Relaxed surfaces of SrGeO3 (Pm-3m)

Miller indices refer to the conventional cell with roughly a = 3.8 Å. A slab's termination, or an adsorbate's site, needn't be the most stable one. Unless it was free, the lattice is the bulk crystal's, which may come from another functional.

A (211) slab (7 Ge, 21 O and 7 Sr atoms), relaxed in r2SCAN:
35
Lattice="5.3782 0 0 0 6.5869 0 0 0 26.2678" pbc="T T F"
O 2.594 5.325 7.324
Sr 2.612 0.983 8.323
O 5.302 0.97 8.588
Ge 2.616 4.323 8.667
O 3.979 3.314 9.129
O 1.288 3.281 9.16
Ge 5.3 2.132 9.93
O 2.61 5.543 10.03
Sr 5.302 5.527 10.05
O 3.917 1.128 10.834
O 1.277 1.112 10.858
O 5.297 3.317 11.5
Ge 2.609 0.044 11.592
Sr 2.609 3.259 11.621
O 1.266 5.489 12.367
O 3.961 5.495 12.361
O 2.617 1.098 13.134
Sr 5.298 1.098 13.134
Ge 5.3 4.391 13.134
O 1.266 3.294 13.9
O 3.961 3.288 13.907
Sr 2.609 5.523 14.647
Ge 2.609 2.152 14.676
O 5.297 5.466 14.767
O 1.277 1.084 15.41
O 3.917 1.068 15.434
O 2.61 3.24 16.238
Sr 5.302 3.256 16.218
Ge 5.3 0.063 16.337
O 1.288 5.501 17.108
O 3.979 5.468 17.139
Ge 2.616 4.46 17.601
O 5.302 1.226 17.68
Sr 2.612 1.213 17.945
O 2.594 3.458 18.944

A (211) slab (7 Ge, 21 O and 7 Sr atoms), relaxed in r2SCAN with the first 15 atoms held:
35
Lattice="5.3782 0 0 0 6.5869 0 0 0 25.4916" pbc="T T F"
Ge 0 2.196 10.805
Sr 0 5.489 10.805
O 2.689 5.489 10.805
O 1.345 1.098 11.581
O 4.034 1.098 11.581
Ge 2.689 0 12.358
O 0 3.293 12.358
Sr 2.689 3.293 12.358
O 1.345 5.489 13.134
O 4.034 5.489 13.134
Sr 0 1.098 13.91
O 2.689 1.098 13.91
Ge 0 4.391 13.91
O 1.345 3.293 14.686
O 4.034 3.293 14.686
Ge 0 6.51 7.712
O 2.689 3.13 7.783
Sr 0 3.296 7.789
O 1.333 5.466 8.446
O 4.045 5.466 8.446
Ge 2.689 4.321 9.142
O 0 1.166 9.161
Sr 2.689 1.094 9.308
O 1.317 3.296 10.044
O 4.061 3.296 10.044
O 0 5.418 15.508
Sr 2.689 5.434 15.5
Ge 2.689 2.272 15.563
O 1.327 1.093 16.301
O 4.051 1.093 16.301
Ge 0 0.054 16.822
O 2.689 3.377 16.946
Sr 0 3.382 17.156
O 0.787 5.639 18.149
O 4.591 5.639 18.149

A (210) slab (12 Ge, 36 O and 12 Sr atoms), relaxed in r2SCAN with the first 24 atoms held:
60
Lattice="7.6059 0 0 0 8.5037 0 0 0 25.6044" pbc="T T F"
O 0 0 11.101
O 3.803 0 11.101
Sr 1.901 4.252 11.101
Sr 5.704 4.252 11.101
O 0 2.551 11.952
O 3.803 2.551 11.952
Ge 0 6.803 11.952
O 1.901 6.803 11.952
Ge 3.803 6.803 11.952
O 5.704 6.803 11.952
Sr 1.901 0.85 12.802
Sr 5.704 0.85 12.802
O 0 5.102 12.802
O 3.803 5.102 12.802
Ge 0 3.401 13.653
O 1.901 3.401 13.653
Ge 3.803 3.401 13.653
O 5.704 3.401 13.653
O 0 7.653 13.653
O 3.803 7.653 13.653
O 0 1.701 14.503
O 3.803 1.701 14.503
Sr 1.901 5.953 14.503
Sr 5.704 5.953 14.503
O 2.745 5.031 7.501
O 0.233 6.737 7.71
Sr 1.985 2.538 7.775
O 5.603 5.439 8.374
O 3.696 0.864 8.588
O 0.147 1.027 8.593
Ge 7.402 5.367 8.595
Ge 3.94 4.989 8.682
O 0.266 3.75 8.939
Sr 5.811 8.089 8.856
Sr 1.878 7.757 9.295
O 3.8 3.42 9.469
O 3.644 6.016 10.136
Ge 3.846 1.662 10.221
Ge 0.018 1.624 10.266
O 1.893 1.832 10.313
O 5.753 1.773 10.285
O 0.028 5.927 10.318
Ge 3.82 0.076 15.338
O 3.831 4.277 15.287
O 1.95 8.432 15.319
O 5.696 8.373 15.291
Ge 0.043 0.039 15.384
O 7.447 4.188 15.469
O 7.603 6.784 16.136
Sr 5.681 2.447 16.309
Sr 2.008 2.116 16.748
O 4.069 6.454 16.665
Ge 0.137 5.216 16.922
O 3.949 0.674 17.011
O 7.499 0.837 17.017
Ge 3.599 4.838 17.01
O 1.8 4.766 17.231
Sr 5.788 7.667 17.83
O 4.036 3.467 17.894
O 6.548 5.174 18.104

A (110) slab (12 Ge, 36 O and 12 Sr atoms), relaxed in r2SCAN:
60
Lattice="5.3782 0 0 0 7.6059 0 0 0 31.5345" pbc="T T F"
O 1.42 0 7.898
O 3.958 3.803 7.898
Sr 2.689 1.901 8.821
Sr 2.689 5.704 8.821
Ge 0.204 0 9.146
O 0 1.901 9.099
Ge 5.175 3.803 9.146
O 0 5.704 9.099
O 3.909 0 10.088
O 1.47 3.803 10.088
O 1.23 0 10.646
O 4.148 3.803 10.646
Ge 2.711 0 11.713
O 2.689 1.901 11.709
Ge 2.667 3.803 11.713
O 2.689 5.704 11.709
Sr 0 1.901 11.75
Sr 0 5.704 11.75
O 4.142 0 12.918
O 1.236 3.803 12.918
O 1.46 0 13.23
O 3.918 3.803 13.23
Ge 0.023 0 14.428
O 0 1.901 14.426
Sr 2.689 1.901 14.415
Ge 5.355 3.803 14.428
O 0 5.704 14.426
Sr 2.689 5.704 14.415
O 3.943 0 15.629
O 1.435 3.803 15.629
O 1.254 0 15.906
O 4.124 3.803 15.906
Ge 2.712 0 17.106
Sr 0 1.901 17.12
O 2.689 1.901 17.109
Ge 2.666 3.803 17.106
Sr 0 5.704 17.12
O 2.689 5.704 17.109
O 4.149 0 18.305
O 1.229 3.803 18.305
O 1.453 0 18.617
O 3.925 3.803 18.617
Ge 0.022 0 19.821
O 0 1.901 19.826
Sr 2.689 1.901 19.784
Ge 5.356 3.803 19.821
O 0 5.704 19.826
Sr 2.689 5.704 19.784
O 3.919 0 20.889
O 1.459 3.803 20.889
O 1.219 0 21.446
O 4.159 3.803 21.446
Ge 2.893 0 22.388
O 2.689 1.901 22.436
Ge 2.485 3.803 22.388
O 2.689 5.704 22.436
Sr 0 1.901 22.713
Sr 0 5.704 22.713
O 4.109 0 23.636
O 1.269 3.803 23.636

A (100) slab (4 Ge, 12 O and 4 Sr atoms), relaxed in r2SCAN with the first 10 atoms held:
20
Lattice="3.8029 0 0 0 3.8029 0 0 0 28.7103" pbc="T T F"
O 0 0 11.503
Sr 1.901 1.901 11.503
Ge 0 0 13.404
O 1.901 0 13.404
O 0 1.901 13.404
O 0 0 15.306
Sr 1.901 1.901 15.306
Ge 0 0 17.207
O 1.901 0 17.207
O 0 1.901 17.207
O 0 0 7.694
Sr 1.901 1.901 7.834
Ge 0 0 9.57
O 1.901 0 9.602
O 0 1.901 9.602
O 0 0 19.109
Sr 1.901 1.901 19.173
Ge 0 0 20.946
O 1.901 0 21.025
O 0 1.901 21.025
